Relaxed point defects in In2Si2O7 (C2/m)

Each is one defect in a periodic cell, named by the atoms that it adds and removes. Nearby atoms may have rearranged, and its site needn't be the most stable one. Unless it was free, the lattice is the bulk crystal's, which may come from another functional.

One interstitial Al atom (AlIn16O56Si16, charge +3), loosely relaxed in r2SCAN:
89
Lattice="4.5471 0 9.1926 6.6506 8.6335 0.0089 -6.6506 8.6335 -0.0089" pbc="T T T"
In -3.268 10.288 0.015
In 3.344 10.271 0.023
In -0.023 14.562 0.02
In 0.034 2.675 0.05
In -0.087 5.96 0.051
In 3.152 6.929 0.307
O 1.381 1.346 0.981
O 4.668 5.647 1.038
O -2.049 5.679 1.047
O 1.452 10.006 1.015
O -1.926 11.574 1.007
O 1.193 7.311 1.111
O 4.57 11.616 1.074
O 1.302 15.89 1.051
O -2.883 8.586 1.311
O 0.473 12.887 1.253
O 0.391 4.302 1.368
O 3.779 8.606 1.38
Si -2.316 4.329 1.924
Si -5.628 8.663 1.858
Si 1.049 8.718 1.931
Si -2.265 12.898 1.894
O 2.811 4.251 2.245
O 6.139 8.771 2.319
O -0.494 9.011 2.264
O 2.763 13.205 2.455
Si 1.279 4.249 2.737
Si -2.008 8.742 2.664
Si 1.138 12.873 2.714
Si 4.6 8.663 2.783
O -1.532 4.34 3.349
O -4.801 8.531 3.266
O 1.838 8.594 3.338
O -1.464 12.911 3.308
O -2.108 7.305 3.484
In 2.616 15.232 3.519
O 0.95 2.909 3.622
O 1.042 5.598 3.633
O -2.455 9.965 3.635
O 0.92 11.536 3.57
O 0.819 14.245 3.576
O 4.362 7.31 3.671
O 4.251 9.998 3.662
In 2.251 1.537 4.639
In -0.862 5.964 4.576
In 2.355 6.947 4.637
In 2.238 10.257 4.618
In -1.096 11.267 4.646
In 5.614 11.273 4.616
In 5.614 5.945 4.665
O 3.42 14.451 5.548
O 3.653 5.593 5.618
O 0.346 7.275 5.642
O 6.918 9.873 5.625
O 0.265 9.975 5.613
O 3.423 11.7 5.583
O 3.573 2.879 5.683
O 6.088 4.299 5.946
O 7.103 7.155 5.851
O 2.715 8.623 5.912
O 5.917 12.95 5.927
O 9.361 8.476 5.992
Si 3.279 4.266 6.506
Si 0.023 8.631 6.494
Si 3.28 13.02 6.458
Al 2.112 15.403 6.476
Si 6.629 8.585 6.579
O 1.701 4.361 6.836
O 5.077 8.493 6.912
O -1.536 8.597 6.937
O 1.731 13.541 6.944
Si 3.515 8.587 7.318
Si 6.81 12.937 7.308
Si 6.815 4.42 7.384
Si 10.238 8.67 7.362
O 4.074 4.268 7.932
O 0.812 8.656 7.908
O 4.045 12.956 7.871
O 7.463 8.551 7.979
O 3.125 15.816 8.013
O 6.541 11.565 8.146
O -0.16 5.639 8.193
O 3.172 7.243 8.179
O 3.263 9.943 8.186
O 0.047 11.686 8.217
O 3.263 1.295 8.299
O 6.429 5.724 8.289
In 1.211 6.959 9.109
In 4.583 11.234 9.166

One interstitial Al atom (AlIn16O56Si16, charge +1), loosely relaxed in r2SCAN:
89
Lattice="4.5471 0 9.1926 6.6506 8.6335 0.0089 -6.6506 8.6335 -0.0089" pbc="T T T"
In -3.282 6.885 -0.002
In -3.26 10.287 0.015
In 3.354 10.296 0.04
In 0.044 11.24 0.049
In -0.073 14.556 0.018
In -0.011 5.93 0.078
In 3.235 6.982 0.207
O 1.352 1.46 0.965
O -1.901 5.474 1.012
O 4.62 5.633 1.035
O 4.745 11.486 1.041
O -1.931 11.589 1.047
O 0.423 16.248 1.034
O 1.262 7.319 1.091
O 1.452 9.992 1.066
O 0.523 4.268 1.334
O -2.717 8.74 1.311
O 0.473 12.91 1.329
O 3.879 8.627 1.371
Si 0.734 0.284 1.905
Si -2.251 4.17 1.914
Si -2.263 12.916 1.931
Si 1.1 8.681 1.974
O 2.825 12.663 2.342
O 2.849 4.264 2.398
O -0.398 8.93 2.469
O 6.03 9.394 2.645
In 2.493 15.351 2.554
Si -1.961 8.749 2.731
Si 1.282 4.26 2.768
Si 1.244 12.777 2.753
Si 4.525 8.794 2.855
O -4.915 8.619 3.154
O -1.482 4.26 3.341
O 1.957 8.546 3.341
O -1.432 12.956 3.327
O -2.22 7.325 3.495
O 0.966 5.621 3.626
O 0.845 11.479 3.632
O 0.974 2.944 3.682
O 4.475 7.396 3.696
O -2.427 9.988 3.678
O 4.034 10.076 3.741
O 1.076 14.158 3.652
In 2.251 1.51 4.596
In -1.018 5.962 4.587
In 5.718 5.975 4.594
In 5.612 11.212 4.585
In 2.312 6.916 4.657
In 2.154 10.24 4.728
In -1.113 11.292 4.682
O 3.665 5.61 5.578
O 0.305 7.238 5.639
O 6.913 9.865 5.629
O 3.639 14.382 5.642
O 3.529 2.912 5.674
O 0.188 9.925 5.689
O 3.418 11.629 5.685
O 7.13 7.16 5.84
O 6.091 4.337 5.93
O 9.383 8.471 5.917
O 5.918 12.88 5.931
O 2.671 8.574 5.971
Al 2.204 15.348 6.191
Si 3.264 4.305 6.484
Si 3.351 12.986 6.496
Si -0.014 8.552 6.554
Si 6.63 8.575 6.573
O 5.064 8.427 6.848
O 1.77 13.534 6.822
O 1.698 4.449 6.877
O -1.568 8.466 7.001
Si 6.884 4.443 7.336
Si 3.527 8.551 7.345
Si 10.185 8.611 7.342
Si 6.787 12.965 7.313
O 4.107 4.288 7.881
O 2.973 15.775 7.928
O 0.796 8.602 7.959
O 7.392 8.634 7.999
O 4.008 12.898 7.961
O -0.251 5.682 8.147
O 0.134 11.694 8.145
O 3.24 1.284 8.212
O 3.21 7.212 8.228
O 3.32 9.914 8.212
O 6.567 11.614 8.206
O 6.485 5.721 8.265
In 4.577 2.689 9.151

One interstitial Al atom (AlIn16O56Si16, charge +2, atomic moments summing to 0.8 μB), loosely relaxed in r2SCAN:
89
Lattice="4.5471 0 9.1926 6.6506 8.6335 0.0089 -6.6506 8.6335 -0.0089" pbc="T T T"
In 0.045 2.692 0.018
In -3.257 10.291 0.024
In 3.377 10.295 0.029
In 0.045 11.229 0.024
In -0.057 14.561 0.032
In -0.085 5.96 0.068
In 3.171 6.958 0.234
O 1.387 1.401 0.966
O 4.643 5.665 1.05
O 1.51 10.043 1.038
O -1.946 11.597 1.012
O 1.205 15.975 1.005
O -2.084 5.604 1.052
O 1.197 7.34 1.08
O 4.702 11.558 1.052
O 0.412 12.898 1.301
O 0.411 4.322 1.36
O -2.883 8.591 1.352
O 3.737 8.599 1.393
Si 0.969 0.105 1.852
Si 1.067 8.739 1.914
Si -2.28 12.916 1.91
Si 4.329 12.868 1.934
O -0.482 9.123 2.138
O 2.799 4.255 2.273
O 6.083 8.872 2.279
O 2.752 12.76 2.347
Si 1.263 4.268 2.748
Si -1.949 8.805 2.672
Si 1.16 12.793 2.731
Si 4.569 8.682 2.784
In 2.68 15.3 3.187
O -4.876 8.615 3.252
O -1.498 12.934 3.33
O -1.539 4.32 3.351
O 1.784 8.582 3.358
O 0.93 2.93 3.631
O 1.012 5.611 3.645
O -1.954 7.451 3.578
O -2.456 10.045 3.593
O 0.834 11.476 3.605
O 0.909 14.157 3.619
O 4.381 7.33 3.682
O 4.202 10.005 3.669
In 2.244 1.552 4.625
In -0.913 5.968 4.618
In 5.661 5.952 4.633
In 2.34 6.941 4.65
In 2.205 10.251 4.642
In 5.593 11.269 4.623
In -1.114 11.281 4.674
O 3.662 5.607 5.612
O 0.213 9.933 5.648
O 6.895 9.873 5.62
O 3.434 11.666 5.618
O 3.568 14.422 5.613
O 3.551 2.893 5.697
O 0.374 7.228 5.705
O 6.076 4.312 5.95
O 7.123 7.162 5.852
O 2.712 8.625 5.929
O 9.386 8.483 5.959
O 5.91 12.931 5.955
Al 2.174 15.373 6.323
Si 3.273 4.292 6.504
Si 0.014 8.585 6.532
Si 3.334 13.005 6.478
Si 6.631 8.586 6.58
O 1.696 4.407 6.845
O 5.074 8.447 6.903
O 1.752 13.531 6.869
O -1.535 8.485 7.004
Si 3.519 8.574 7.333
Si 6.809 12.95 7.328
Si 6.85 4.432 7.362
Si 10.222 8.635 7.358
O 4.07 4.286 7.928
O 0.825 8.651 7.937
O 4.03 12.921 7.924
O 7.437 8.616 7.986
O 3.046 15.797 7.989
O -0.18 5.641 8.223
O 3.164 7.234 8.203
O 3.29 9.926 8.213
O 6.562 11.582 8.171
O 0.083 11.693 8.189
O 3.28 1.278 8.274
O 6.446 5.718 8.279
In 1.198 6.952 9.153

One interstitial Ag atom (AgIn16O56Si16, charge +1), loosely relaxed in r2SCAN:
89
Lattice="4.5471 0 9.1926 6.6506 8.6335 0.0089 -6.6506 8.6335 -0.0089" pbc="T T T"
In -0.058 2.669 0.019
In -0.039 5.969 0.01
In -3.362 10.287 -0.001
In 0.036 14.616 0.019
In 3.219 6.991 0.281
O 1.271 1.338 0.987
O -1.997 5.676 1.006
O 4.678 5.681 1.009
O 1.263 7.297 1.047
O 1.318 9.988 0.989
O -2.039 11.62 0.998
O 4.611 11.619 1.023
O 1.367 15.908 1.047
O 0.425 4.32 1.304
O -2.894 8.65 1.298
O 3.765 8.699 1.323
O 0.42 12.942 1.297
Si -2.313 4.337 1.89
Si -5.636 8.638 1.865
Si 1.004 8.676 1.904
Si -2.299 12.964 1.882
O 2.792 4.422 2.286
O 6.122 8.564 2.329
O -0.537 8.719 2.33
O 2.784 13.044 2.323
Si 1.236 4.339 2.71
Si 4.569 8.638 2.735
Si -2.094 8.675 2.705
Si 1.222 12.962 2.708
O -1.496 4.32 3.293
O 1.845 8.646 3.286
O -4.809 8.701 3.264
O -1.491 12.942 3.289
O 0.967 2.988 3.587
O 0.917 5.678 3.592
O -2.366 7.296 3.558
O 4.214 7.273 3.561
O -2.405 9.995 3.608
O 4.303 9.973 3.617
O 0.961 11.616 3.587
O 0.891 14.312 3.582
In 2.318 15.626 4.359
In 2.283 1.684 4.629
In -1.046 5.975 4.584
In 5.548 5.982 4.588
In 2.243 6.98 4.605
In 2.293 10.29 4.587
In -1.039 11.291 4.594
In 5.637 11.3 4.59
O 6.835 7.382 5.547
O 3.523 14.177 5.526
O 3.622 2.987 5.609
O 3.585 5.673 5.607
O 0.24 7.317 5.591
O 0.333 10.014 5.584
O 3.682 11.498 5.626
O 6.973 10.047 5.666
O 6.041 4.34 5.905
O 2.68 8.623 5.904
O 9.374 8.586 5.899
O 6.01 12.976 5.906
Si 3.295 4.326 6.484
Si 0.001 8.679 6.463
Si 6.586 8.7 6.501
Si 3.317 12.828 6.463
O -1.562 8.81 6.834
O 1.736 4.301 6.891
O 5.036 8.739 6.899
O 1.732 12.668 6.888
Ag 1.781 15.05 6.945
Si 3.558 0.098 7.293
Si 6.8 4.2 7.328
Si 3.481 8.662 7.314
Si 6.829 12.959 7.31
O 4.111 4.34 7.89
O 0.774 8.626 7.888
O 7.386 8.582 7.925
O 4.074 12.979 7.887
O 3.147 1.439 8.122
O -0.11 5.671 8.183
O 3.224 7.309 8.195
O 3.166 10.001 8.195
O -0.207 11.508 8.169
O 6.501 11.617 8.183
O 6.587 5.553 8.258
O 3.353 16.056 8.264
In 1.228 6.983 9.184
In 7.84 10.318 9.172
In 4.512 11.296 9.189

One interstitial Ag atom (AgIn16O56Si16, charge +3), loosely relaxed in r2SCAN:
89
Lattice="4.5471 0 9.1926 6.6506 8.6335 0.0089 -6.6506 8.6335 -0.0089" pbc="T T T"
In -0.023 2.653 0.041
In -3.351 10.274 0.025
In 3.318 10.266 0.016
In 0.051 14.531 0.006
In 3.085 6.793 0.493
O 1.314 1.324 0.997
O -2.029 5.645 0.988
O 4.732 5.643 1.005
O 1.385 9.958 0.972
O -2.006 11.574 1.017
O 4.581 11.595 1.048
O 1.316 15.89 1.002
O 1.151 7.277 1.096
O 0.402 4.312 1.303
O -2.916 8.597 1.295
O 3.76 8.578 1.316
O 0.453 12.884 1.286
Si -2.324 4.324 1.9
Si -5.644 8.613 1.855
Si 0.996 8.692 1.918
Si -2.28 12.918 1.873
O 2.787 4.48 2.179
O 6.115 8.63 2.309
O -0.539 8.925 2.29
O 2.789 13.132 2.426
Si 1.25 4.319 2.69
Si 4.57 8.615 2.737
Si -2.071 8.691 2.668
Si 1.204 12.919 2.716
O -1.476 4.312 3.285
O -4.831 8.57 3.275
O 1.838 8.599 3.293
O -1.523 12.887 3.301
O -2.222 7.275 3.489
O 0.992 2.956 3.551
O 0.954 5.642 3.599
O 4.257 7.259 3.597
O -2.462 9.956 3.616
O 4.262 9.958 3.604
O 0.936 11.574 3.572
O 0.838 14.275 3.593
In 2.499 15.41 4.085
In 2.257 1.627 4.584
In -0.964 5.941 4.598
In 5.522 5.9 4.594
In 2.272 6.944 4.622
In 2.276 10.273 4.565
In -1.061 11.238 4.601
In 5.601 11.286 4.558
O 3.602 14.282 5.535
O 3.608 2.896 5.633
O 3.586 5.602 5.602
O 0.286 7.286 5.603
O 0.335 9.998 5.578
O 6.933 9.957 5.58
O 3.564 11.584 5.588
O 6.776 7.268 5.739
O 6.036 4.295 5.915
O 9.409 8.54 5.893
O 2.659 8.614 5.895
O 6.01 12.91 5.899
Si 3.326 12.923 6.447
Si 3.292 4.254 6.484
Si 0.06 8.656 6.453
Si 6.498 8.725 6.529
O 1.737 4.242 6.892
Ag 8.384 6.796 6.89
O -1.505 8.778 6.866
O 4.975 8.802 6.92
O 1.737 13.124 6.891
Si 3.623 0.084 7.27
Si 6.799 4.288 7.34
Si 3.411 8.66 7.328
Si 6.832 12.89 7.307
O 4.115 4.275 7.891
O 7.362 8.545 7.914
O 0.812 8.614 7.885
O 4.089 12.931 7.872
O 3.33 15.895 8.057
O 3.195 1.319 8.217
O -0.115 5.604 8.179
O 6.524 5.65 8.249
O 3.191 7.289 8.177
O 3.129 10.001 8.201
O 6.516 11.532 8.159
O -0.091 11.583 8.192
In 4.438 5.941 9.183
In 1.2 6.944 9.155
In 4.532 11.237 9.175

One interstitial Ag atom (AgIn16O56Si16, charge -1), loosely relaxed in r2SCAN:
89
Lattice="4.5471 0 9.1926 6.6506 8.6335 0.0089 -6.6506 8.6335 -0.0089" pbc="T T T"
In -0.016 2.678 0.033
In -0.004 5.998 0.012
In -3.343 6.96 -0.001
In -3.376 10.275 0.044
In 0.005 14.553 0.004
O 1.316 15.97 0.933
O 1.298 1.354 1.024
O 4.655 5.619 1.009
O -1.983 5.688 1.008
O 1.336 7.277 1.033
O 1.418 9.959 0.988
O -2.044 11.547 1.027
O 4.649 11.623 1.035
O 0.345 12.769 1.159
O 0.368 4.343 1.33
O -2.889 8.601 1.315
O 3.765 8.634 1.295
Si -2.35 4.348 1.874
Si -5.634 8.627 1.882
Si 1.062 8.645 1.874
Si -2.322 12.903 1.872
O 2.695 13.03 2.088
O 2.75 4.341 2.219
O -0.506 8.791 2.196
O 6.114 8.647 2.34
Si 1.124 13.001 2.531
Si 1.224 4.331 2.703
Si 4.55 8.634 2.71
Si -2.034 8.666 2.695
O 0.464 14.409 3.024
O -1.627 4.329 3.331
O 1.817 8.639 3.307
O -4.797 8.686 3.27
O -1.637 12.861 3.342
O 0.921 11.634 3.509
O 0.926 2.981 3.567
O 0.938 5.66 3.605
O -2.194 7.346 3.615
O 4.192 7.29 3.554
O -2.393 9.987 3.588
O 4.245 9.985 3.59
In 5.574 5.99 4.498
In 2.253 1.684 4.608
In 2.279 6.968 4.603
In 2.29 10.295 4.579
In -1.079 11.268 4.617
In 5.593 11.289 4.591
In 2.418 15.683 4.582
In -1.014 5.951 4.673
Ag 1.704 13.343 4.896
O 3.61 2.98 5.637
O 3.631 5.658 5.599
O 0.335 7.306 5.618
O 6.682 7.353 5.594
O 0.324 9.999 5.596
O 6.922 9.995 5.615
O 3.602 11.648 5.643
O 6.186 4.286 5.923
O 2.746 8.638 5.881
O 9.376 8.698 5.931
O 6.199 12.863 5.867
O 4.027 14.411 6.056
Si 3.333 4.334 6.506
Si 0.007 8.648 6.48
Si 6.566 8.664 6.505
Si 3.436 12.999 6.61
O -1.555 8.696 6.866
O 1.808 4.358 6.994
O 5.053 8.845 7.059
O 1.872 12.949 7.241
Si 10.195 8.648 7.331
Si 3.48 8.653 7.326
Si 6.878 12.909 7.332
Si 6.886 4.314 7.407
O 4.187 4.337 7.884
O 0.796 8.631 7.892
O 7.45 8.603 7.875
O 4.262 12.799 7.964
O 3.24 1.362 8.202
O -0.098 5.63 8.185
O 6.535 5.673 8.23
O 3.214 7.279 8.165
O 3.099 9.967 8.204
O -0.136 11.596 8.223
O 6.61 11.551 8.177
O 3.256 15.968 8.251
In 7.904 6.966 9.192
In 7.918 10.282 9.174
In 4.549 11.122 9.158

One interstitial Ag atom (AgIn16O56Si16, atomic moments summing to 0.7 μB), loosely relaxed in r2SCAN:
89
Lattice="4.5471 0 9.1926 6.6506 8.6335 0.0089 -6.6506 8.6335 -0.0089" pbc="T T T"
In -0.058 2.666 0.02
In -0.031 5.972 0.004
In -3.319 6.984 -0.003
In -3.365 10.293 0
In 0.031 14.621 0.02
In 3.23 6.985 0.268
O 1.273 1.336 0.99
O -1.995 5.676 1.007
O 4.701 5.681 1.032
O 1.32 9.991 0.993
O -2.038 11.619 1.003
O 4.611 11.622 1.025
O 1.262 7.298 1.053
O 1.375 15.907 1.053
O 0.422 4.317 1.305
O -2.891 8.653 1.295
O 3.761 8.706 1.324
O 0.428 12.935 1.292
Si -2.311 4.339 1.891
Si -5.636 8.636 1.869
Si 1.005 8.679 1.905
Si -2.295 12.963 1.888
O 2.792 4.42 2.282
O 6.121 8.564 2.325
O -0.537 8.73 2.327
O 2.786 13.045 2.324
Si 1.237 4.34 2.706
Si 4.567 8.637 2.732
Si -2.094 8.678 2.703
Si 1.222 12.961 2.705
O -1.494 4.319 3.293
O -4.812 8.705 3.266
O 1.838 8.651 3.292
O -1.499 12.935 3.3
O 0.967 2.989 3.582
O 0.917 5.675 3.592
O -2.363 7.299 3.553
O 4.209 7.276 3.56
O -2.408 9.997 3.603
O 4.304 9.974 3.614
O 0.962 11.617 3.585
O 0.877 14.311 3.569
In 2.315 15.622 4.369
In 2.282 1.686 4.631
In -1.053 5.978 4.587
In 5.551 5.986 4.589
In 2.244 6.983 4.598
In 2.297 10.294 4.587
In -1.038 11.283 4.594
In 5.637 11.299 4.587
O 6.818 7.404 5.536
O 3.533 14.155 5.524
O 3.622 2.994 5.608
O 3.582 5.677 5.609
O 0.247 7.315 5.594
O 0.341 10.01 5.583
O 3.695 11.486 5.637
O 6.971 10.061 5.675
O 6.042 4.332 5.9
O 2.683 8.623 5.903
O 9.378 8.601 5.896
O 6.017 12.976 5.904
Si 3.293 4.328 6.485
Si 0.002 8.677 6.462
Si 6.582 8.711 6.502
Si 3.314 12.817 6.471
O -1.559 8.817 6.826
O 1.734 4.306 6.889
O 5.034 8.751 6.911
O 1.733 12.615 6.889
Ag 1.777 15.037 6.941
Si 3.559 0.103 7.29
Si 6.803 4.188 7.321
Si 3.478 8.662 7.315
Si 6.828 12.963 7.309
O 4.098 4.337 7.893
O 0.771 8.624 7.889
O 7.385 8.601 7.923
O 4.075 12.971 7.892
O 3.149 1.449 8.112
O -0.109 5.675 8.18
O 3.217 7.308 8.189
O 3.157 9.997 8.198
O -0.22 11.493 8.156
O 6.5 11.625 8.184
O 6.572 5.529 8.259
O 3.368 16.073 8.272
In 7.842 10.319 9.169
In 4.511 11.289 9.191

One interstitial Ag atom (AgIn16O56Si16, charge +2, atomic moments summing to 0.9 μB), loosely relaxed in r2SCAN:
89
Lattice="4.5471 0 9.1926 6.6506 8.6335 0.0089 -6.6506 8.6335 -0.0089" pbc="T T T"
In -0.041 2.667 0.023
In -0.078 5.964 -0.001
In -3.36 10.294 0.013
In 0.053 14.58 0.016
In 3.14 6.887 0.404
O 1.29 1.339 0.99
O -2.011 5.667 1.001
O 4.71 5.668 1.01
O 1.357 9.981 0.976
O -2.022 11.604 1.01
O 4.599 11.612 1.03
O 1.35 15.906 1.031
O 1.199 7.295 1.085
O 0.408 4.321 1.306
O -2.909 8.639 1.301
O 3.758 8.646 1.319
O 0.434 12.918 1.298
Si -2.315 4.333 1.895
Si -5.642 8.635 1.859
Si 1.002 8.701 1.915
Si -2.289 12.946 1.879
O 2.786 4.463 2.223
O 6.114 8.595 2.307
O -0.536 8.847 2.31
O 2.79 13.081 2.37
Si 1.242 4.337 2.7
Si 4.569 8.634 2.737
Si -2.081 8.701 2.686
Si 1.218 12.945 2.715
O -1.486 4.322 3.293
O 1.844 8.639 3.293
O -4.831 8.652 3.274
O -1.513 12.919 3.299
O -2.285 7.296 3.518
O 0.981 2.983 3.576
O 0.936 5.669 3.595
O 4.23 7.272 3.574
O -2.435 9.987 3.617
O 4.288 9.973 3.613
O 0.946 11.603 3.584
O 0.872 14.301 3.591
In 2.422 15.535 4.224
In 2.269 1.664 4.615
In 5.529 5.946 4.588
In -1.001 5.966 4.595
In 2.256 6.973 4.617
In 2.289 10.295 4.581
In -1.047 11.271 4.605
In 5.619 11.302 4.581
O 3.619 2.942 5.629
O 3.579 5.641 5.602
O 0.264 7.317 5.596
O 6.791 7.329 5.637
O 0.345 10.022 5.592
O 6.951 10.002 5.629
O 3.62 11.565 5.608
O 3.565 14.26 5.552
O 6.034 4.329 5.912
O 2.674 8.628 5.898
O 9.4 8.553 5.883
O 6.01 12.951 5.906
Si 3.293 4.295 6.485
Si 0.036 8.679 6.463
Si 6.532 8.714 6.521
Si 3.325 12.898 6.464
O 1.737 4.266 6.891
Ag 8.394 6.672 6.922
O -1.526 8.814 6.853
O 5.004 8.791 6.928
O 1.737 12.948 6.901
Si 3.598 0.09 7.269
Si 6.797 4.265 7.337
Si 3.441 8.674 7.324
Si 6.832 12.927 7.311
O 4.111 4.316 7.892
O 7.377 8.542 7.92
O 0.8 8.628 7.89
O 4.094 12.962 7.886
O 3.17 1.372 8.166
O -0.102 5.638 8.188
O 3.207 7.313 8.192
O 3.137 10.018 8.194
O -0.149 11.564 8.182
O 6.509 11.573 8.168
O 3.359 15.97 8.155
O 6.55 5.623 8.253
In 1.216 6.973 9.175
In 7.855 10.293 9.184
In 4.521 11.272 9.182

One interstitial Li atom (In16LiO56Si16, charge +1), relaxed in r2SCAN:
89
Lattice="4.5471 0 9.1926 6.6506 8.6335 0.0089 -6.6506 8.6335 -0.0089" pbc="T T T"
In 0.005 2.675 0.008
In 3.323 6.964 0.009
In 3.323 10.301 0.009
In 0.005 14.589 0.009
O 1.33 1.348 1.011
O 4.648 5.641 0.995
O -1.986 5.691 1.032
O 1.354 7.283 0.995
O 1.354 9.982 0.996
O -1.985 11.574 1.031
O 4.648 11.625 0.994
O 1.331 15.918 1.01
O 0.43 4.331 1.294
O -2.915 8.632 1.293
O 3.776 8.632 1.295
O 0.43 12.933 1.294
Si -2.298 4.324 1.876
Si -5.612 8.633 1.882
Si 1.059 8.632 1.862
Si -2.298 12.94 1.876
O -0.517 8.631 2.209
O 2.795 4.28 2.296
O 6.138 8.633 2.34
O 2.795 12.983 2.298
Si -2.052 8.633 2.642
Si 1.237 4.314 2.699
Si 4.569 8.633 2.711
Si 1.237 12.95 2.7
O -1.493 4.299 3.285
O -4.788 8.632 3.294
O 1.822 8.633 3.294
O -1.494 12.965 3.285
O 0.91 2.971 3.572
O 0.948 5.657 3.586
O 4.254 7.29 3.588
O 4.254 9.976 3.587
O 0.947 11.608 3.588
O 0.909 14.295 3.572
O -2.32 7.352 3.653
O -2.319 9.912 3.655
In 2.214 1.696 4.593
In -1.019 5.91 4.577
In 5.574 5.993 4.598
In 2.274 6.975 4.587
In 2.274 10.291 4.587
In 5.575 11.272 4.598
In -1.02 11.354 4.578
In 2.213 15.568 4.594
Li -2.154 8.628 5.062
O 3.606 2.959 5.583
O 3.591 5.657 5.595
O 0.255 7.297 5.589
O 6.927 7.291 5.606
O 0.256 9.969 5.589
O 6.927 9.972 5.605
O 3.592 11.607 5.596
O 3.605 14.305 5.583
O 6.024 4.341 5.901
O 2.681 8.632 5.909
O 9.452 8.632 5.878
O 6.024 12.924 5.901
Si 3.302 4.308 6.473
Si 0.022 8.633 6.5
Si 6.623 8.632 6.491
Si 3.302 12.956 6.473
O 1.741 4.289 6.873
O -1.581 8.633 6.854
O 5.07 8.632 6.91
O 1.742 12.975 6.873
Si 6.838 4.331 7.307
Si 3.505 8.632 7.313
Si 6.838 12.934 7.307
Si 10.152 8.632 7.369
O 4.105 4.316 7.884
O 0.779 8.633 7.915
O 7.487 8.632 7.867
O 4.105 12.95 7.884
O 3.225 1.353 8.199
O -0.107 5.653 8.171
O 6.536 5.672 8.184
O 3.205 7.285 8.186
O 3.205 9.979 8.186
O -0.108 11.611 8.17
O 6.535 11.592 8.183
O 3.225 15.912 8.2
In 4.549 5.984 9.182
In 1.216 6.955 9.186
In 1.216 10.311 9.187
In 4.549 11.281 9.181

One interstitial N atom (In16NO56Si16, charge -3), loosely relaxed in r2SCAN:
89
Lattice="4.5471 0 9.1926 6.6506 8.6335 0.0089 -6.6506 8.6335 -0.0089" pbc="T T T"
In 0.07 2.694 0.004
In -3.301 6.963 -0.004
O 1.36 1.338 0.988
O -1.993 5.635 1.041
O 4.684 5.685 0.988
O 1.368 9.961 1.011
O -1.979 11.637 0.984
O 4.76 11.579 0.996
O 1.338 15.922 0.984
O 1.388 7.258 1.067
O 0.453 4.389 1.263
O -2.866 8.622 1.311
O 3.805 8.647 1.278
O 0.464 12.905 1.269
Si -2.227 4.27 1.894
Si -5.586 8.635 1.868
Si 1.061 8.621 1.891
Si -2.274 12.984 1.873
O 2.843 12.752 2.217
O 2.818 4.351 2.292
O -0.503 8.613 2.286
O 6.157 8.609 2.305
Si 1.243 4.331 2.681
Si -2.063 8.615 2.718
Si 4.588 8.614 2.7
Si 1.302 12.872 2.671
O -4.729 8.652 3.233
O -1.47 4.248 3.329
O 1.843 8.634 3.312
O -1.461 12.987 3.284
O 0.967 2.97 3.528
O 4.228 7.255 3.517
O 1.062 14.212 3.526
O 0.95 5.655 3.602
O -2.358 7.285 3.603
O -2.325 9.991 3.564
O 4.29 9.967 3.559
O 0.955 11.536 3.557
In 2.298 1.661 4.585
In -1.057 5.941 4.576
In 5.654 6.031 4.635
In 2.297 6.964 4.603
In 2.33 10.244 4.626
In -1.009 11.302 4.568
In 2.156 15.651 4.69
In 5.621 11.135 4.783
N 6.904 7.369 5.525
O 3.549 11.707 5.486
O 3.65 2.963 5.597
O 3.613 5.62 5.55
O 0.293 7.271 5.602
O 0.309 9.95 5.588
O 3.63 14.359 5.644
O 7.194 10.05 5.681
O 2.889 0.031 5.857
O 6.068 4.27 5.918
O 2.804 8.568 5.911
O 6.051 12.936 5.921
O 5.027 9.633 6.44
Si 3.338 4.308 6.463
Si 0.02 8.618 6.491
Si 6.444 8.666 6.535
Si 3.321 12.984 6.451
O 1.781 4.326 6.897
O 1.78 12.922 6.889
O -1.511 8.595 6.965
Si 6.884 4.267 7.319
Si 3.798 8.579 7.269
Si 10.219 8.646 7.312
Si 6.874 12.965 7.315
O 5.2 7.671 7.493
O 4.156 4.326 7.864
O 0.795 8.659 7.898
O 7.451 8.725 7.893
O 4.129 12.928 7.864
O 3.02 7.253 8.145
O -0.063 11.527 8.148
O 3.293 1.358 8.185
O -0.113 5.682 8.159
O 3.227 15.935 8.179
O 6.658 5.524 8.307
O 3.311 9.847 8.289
O 6.603 11.665 8.254
In 4.595 6.114 9.013
In 7.862 7.024 9.132
In 4.598 11.25 9.136
In 1.309 10.253 9.177
In 7.936 10.309 9.181
In 4.554 14.595 9.189
